Relaxed crystal structures

Sc4BiS2 (Cmcm), relaxed in r2SCAN:
{"group": "Cmcm", "cell": {"a": 3.846, "b": 12.199, "c": 12.442}, "sites": [["Sc", "4a", 0, 0, 0], ["Sc", "4c", 0, 0.425, 0.25], ["Sc", "8f", 0, 0.2599, 0.6144], ["Bi", "4c", 0, 0.1077, 0.25], ["S", "8f", 0, 0.3678, 0.0572]]}

Sc4BiS2 (Pnma), relaxed in r2SCAN:
{"group": "Pnma", "cell": {"a": 11.419, "b": 3.793, "c": 13.429}, "sites": [["Bi", "4c", 0.7614, 0.25, 0.6701], ["S", "4c", 0.4118, 0.25, 0.0975], ["S", "4c", 0.4415, 0.25, 0.6063], ["Sc", "4c", 0.1996, 0.25, 0.1571], ["Sc", "4c", 0.1189, 0.25, 0.4698], ["Sc", "4c", 0.5269, 0.25, 0.7839], ["Sc", "4c", 0.4117, 0.25, 0.4218]]}

Sc4AsS2 (Pnma), relaxed in r2SCAN:
{"group": "Pnma", "cell": {"a": 10.844, "b": 3.688, "c": 13.288}, "sites": [["As", "4c", 0.7519, 0.25, 0.6612], ["S", "4c", 0.4082, 0.25, 0.0957], ["S", "4c", 0.4169, 0.25, 0.6001], ["Sc", "4c", 0.2095, 0.25, 0.1908], ["Sc", "4c", 0.1274, 0.25, 0.4628], ["Sc", "4c", 0.5182, 0.25, 0.7831], ["Sc", "4c", 0.4182, 0.25, 0.4093]]}

Sc6SiS4 (C2/m), relaxed in r2SCAN:
{"group": "C2/m", "cell": {"a": 6.377, "b": 11.135, "c": 6.366, "beta": 109.78}, "sites": [["Sc", "4i", 0.2542, 0, 0.7475], ["Sc", "8j", 0.2449, 0.3288, 0.7483], ["Si", "2d", 0, 0.5, 0.5], ["S", "4g", 0, 0.3331, 0], ["S", "4h", 0, 0.1657, 0.5]]}
